Relaxed surfaces of Fe5Ir (Cmmm)

Miller indices refer to the conventional cell with roughly a = 2.9 Å, b = 12.3 Å, c = 4.1 Å. A slab's termination, or an adsorbate's site, needn't be the most stable one. Unless it was free, the lattice is the bulk crystal's, which may come from another functional.

A (010) slab with F added as an adsorbate (1 F, 40 Fe and 8 Ir atoms, net moment 120.7 μB), relaxed in r2SCAN with the first 24 atoms held:
49
Lattice="5.7987 4.1485 0 -5.7987 4.1485 0 0 0 24.6024" pbc="T T F"
Fe -4.349 4.149 5.841
Fe -1.45 4.149 5.841
Fe 1.45 4.149 5.841
Fe 4.349 4.149 5.841
Ir -2.899 2.074 5.965
Ir 0 2.074 5.965
Ir 2.899 2.074 5.965
Ir 0 6.223 5.965
Fe 0 0 7.975
Fe -1.45 2.074 7.994
Fe 1.45 2.074 7.994
Fe -2.899 4.149 7.975
Fe 0 4.149 7.975
Fe 2.899 4.149 7.975
Fe -1.45 6.223 7.994
Fe 1.45 6.223 7.994
Fe -2.899 2.074 9.989
Fe 0 2.074 9.989
Fe 2.899 2.074 9.989
Fe -4.349 4.149 10.011
Fe -1.45 4.149 10.011
Fe 1.45 4.149 10.011
Fe 4.349 4.149 10.011
Fe 0 6.223 9.989
Ir -1.447 2.07 12.091
Ir 1.451 2.073 12.09
Fe -5.794 4.146 12.07
Fe -2.899 4.144 12.07
Fe -0.004 4.146 12.07
Fe 2.899 4.147 12.064
Ir -1.451 6.221 12.09
Ir 1.447 6.219 12.091
Fe -4.337 4.139 14.142
Fe -1.462 4.139 14.141
Fe 1.447 4.146 14.127
Fe 4.352 4.145 14.127
Fe 0.011 2.067 14.207
Fe -2.899 6.214 14.213
Fe -0.011 6.215 14.207
Fe 2.9 6.222 14.21
Fe 2.899 4.168 16.039
Fe -0.005 4.112 16.055
Fe 0.005 8.259 16.057
Fe -1.433 2.048 16.157
Fe 1.408 2.055 16.227
Fe -2.898 4.06 16.166
Fe -1.408 6.203 16.227
Fe 1.435 6.197 16.158
F -2.901 5.658 17.533

A (010) slab with F added as an adsorbate (1 F, 40 Fe and 8 Ir atoms, net moment 120.7 μB), relaxed in r2SCAN with the first 24 atoms held:
49
Lattice="5.7987 4.1485 0 -5.7987 4.1485 0 0 0 24.6024" pbc="T T F"
Fe -4.349 4.149 5.841
Fe -1.45 4.149 5.841
Fe 1.45 4.149 5.841
Fe 4.349 4.149 5.841
Ir -2.899 2.074 5.965
Ir 0 2.074 5.965
Ir 2.899 2.074 5.965
Ir 0 6.223 5.965
Fe 0 0 7.975
Fe -1.45 2.074 7.994
Fe 1.45 2.074 7.994
Fe -2.899 4.149 7.975
Fe 0 4.149 7.975
Fe 2.899 4.149 7.975
Fe -1.45 6.223 7.994
Fe 1.45 6.223 7.994
Fe -2.899 2.074 9.989
Fe 0 2.074 9.989
Fe 2.899 2.074 9.989
Fe -4.349 4.149 10.011
Fe -1.45 4.149 10.011
Fe 1.45 4.149 10.011
Fe 4.349 4.149 10.011
Fe 0 6.223 9.989
Ir -1.452 2.072 12.087
Ir 1.45 2.077 12.085
Fe -5.795 4.147 12.073
Fe -2.902 4.147 12.073
Fe -0.003 4.146 12.072
Fe 2.902 4.146 12.072
Ir -1.447 6.22 12.087
Ir 1.449 6.218 12.089
Fe -1.458 4.132 14.14
Fe 1.45 4.146 14.147
Fe 4.358 4.133 14.139
Fe 0.003 2.058 14.198
Fe -4.349 4.139 14.152
Fe -2.902 6.206 14.198
Fe 0.007 6.208 14.208
Fe 2.892 6.208 14.206
Fe -1.445 2.017 16.128
Fe 1.45 2.093 16.135
Fe -2.853 4.129 16.146
Fe -0.018 4.104 16.09
Fe 2.918 4.104 16.09
Fe 5.752 4.13 16.146
Fe -1.456 6.165 16.13
Fe 1.452 6.1 16.227
F -4.354 3.596 17.487

A (010) slab (40 Fe and 8 Ir atoms, net moment 120.4 μB), relaxed in r2SCAN with the first 24 atoms held:
48
Lattice="5.7987 4.1485 0 -5.7987 4.1485 0 0 0 24.6024" pbc="T T F"
Fe -4.349 4.149 5.841
Fe -1.45 4.149 5.841
Fe 1.45 4.149 5.841
Fe 4.349 4.149 5.841
Ir -2.899 2.074 5.965
Ir 0 2.074 5.965
Ir 2.899 2.074 5.965
Ir 0 6.223 5.965
Fe 0 0 7.975
Fe -1.45 2.074 7.994
Fe 1.45 2.074 7.994
Fe -2.899 4.149 7.975
Fe 0 4.149 7.975
Fe 2.899 4.149 7.975
Fe -1.45 6.223 7.994
Fe 1.45 6.223 7.994
Fe -2.899 2.074 9.989
Fe 0 2.074 9.989
Fe 2.899 2.074 9.989
Fe -4.349 4.149 10.011
Fe -1.45 4.149 10.011
Fe 1.45 4.149 10.011
Fe 4.349 4.149 10.011
Fe 0 6.223 9.989
Fe 0.001 0.001 12.068
Ir -1.45 2.075 12.088
Ir 1.45 2.076 12.087
Fe -2.899 4.15 12.068
Fe -0.001 4.15 12.068
Fe 2.899 4.15 12.068
Ir -1.45 6.224 12.088
Ir 1.45 6.224 12.088
Fe -4.349 4.151 14.138
Fe -1.45 4.151 14.137
Fe 1.45 4.152 14.137
Fe 4.35 4.151 14.138
Fe -2.899 2.078 14.208
Fe 0.001 2.078 14.208
Fe 2.899 2.078 14.206
Fe -0.001 6.226 14.208
Fe -0.001 0.001 16.083
Fe -2.898 4.15 16.084
Fe 0.001 4.151 16.082
Fe 2.899 4.15 16.083
Fe -1.448 2.075 16.158
Fe 1.453 2.076 16.159
Fe -1.453 6.224 16.159
Fe 1.449 6.224 16.158
